Relaxed surfaces of TiAl4C4 (P-3m1)

Miller indices refer to the conventional cell with roughly a = 3.3 Å, c = 10.7 Å. A slab's termination, or an adsorbate's site, needn't be the most stable one. Unless it was free, the lattice is the bulk crystal's, which may come from another functional.

A (0001) slab (4 Al, 4 C and 1 Ti atoms), relaxed in r2SCAN:
9
Lattice="3.2833 0 0 -1.6417 2.8434 0 0 0 23.5789" pbc="T T F"
Al 1.642 0.948 7.439
C 0 1.896 7.662
Al 0 1.896 9.612
C 1.642 0.948 10.532
Ti 0 0 11.789
C 0 1.896 13.047
Al 1.642 0.948 13.967
C 1.642 0.948 15.917
Al 0 1.896 16.14
